Relaxed structures: Zr5GaSn2

In Zr5GaSn2, every Sn atom was replaced by Ge or Cd. Each began in the structure of Zr5GaSn2, and the atoms and the lattice relaxed within its symmetry.

Zr5GaSn2 (I4/mcm), relaxed in PBEsol (GPAW):
{"group": "I4/mcm", "cell": {"a": 11.096, "c": 5.424}, "sites": [["Ga", "4a", 0, 0, 0.25], ["Sn", "8h", 0.1645, 0.3355, 0.5], ["Zr", "4b", 0, 0.5, 0.25], ["Zr", "16k", 0.0761, 0.2139, 0]]}

Zr5GaGe2 (I4/mcm), relaxed in PBEsol (GPAW):
{"group": "I4/mcm", "cell": {"a": 10.689, "c": 5.357}, "sites": [["Ga", "4a", 0, 0, 0.25], ["Ge", "8h", 0.1612, 0.3388, 0.5], ["Zr", "4b", 0, 0.5, 0.25], ["Zr", "16k", 0.0806, 0.2178, 0]]}

Zr5GaCd2 (I4/mcm), relaxed in PBEsol (GPAW):
{"group": "I4/mcm", "cell": {"a": 11.108, "c": 5.342}, "sites": [["Cd", "8h", 0.1665, 0.3335, 0.5], ["Ga", "4a", 0, 0, 0.25], ["Zr", "4b", 0, 0.5, 0.25], ["Zr", "16k", 0.0759, 0.2152, 0]]}

Zr5GaGe2 (I4/mcm), held on the lattice of Zr5GaSn2, relaxed in r2SCAN (VASP):
{"group": "I4/mcm", "cell": {"a": 11.193, "c": 5.525}, "sites": [["Ga", "4a", 0, 0, 0.25], ["Ge", "8h", 0.1604, 0.3396, 0.5], ["Zr", "4b", 0, 0.5, 0.25], ["Zr", "16k", 0.0808, 0.2158, 0]]}

Zr5GaGe2 (I4/mcm), held on the lattice of Zr5GaSn2, relaxed in PBEsol (GPAW):
{"group": "I4/mcm", "cell": {"a": 11.095, "c": 5.424}, "sites": [["Ga", "4a", 0, 0, 0.25], ["Ge", "8h", 0.1605, 0.3395, 0.5], ["Zr", "4b", 0, 0.5, 0.25], ["Zr", "16k", 0.0809, 0.2167, 0]]}
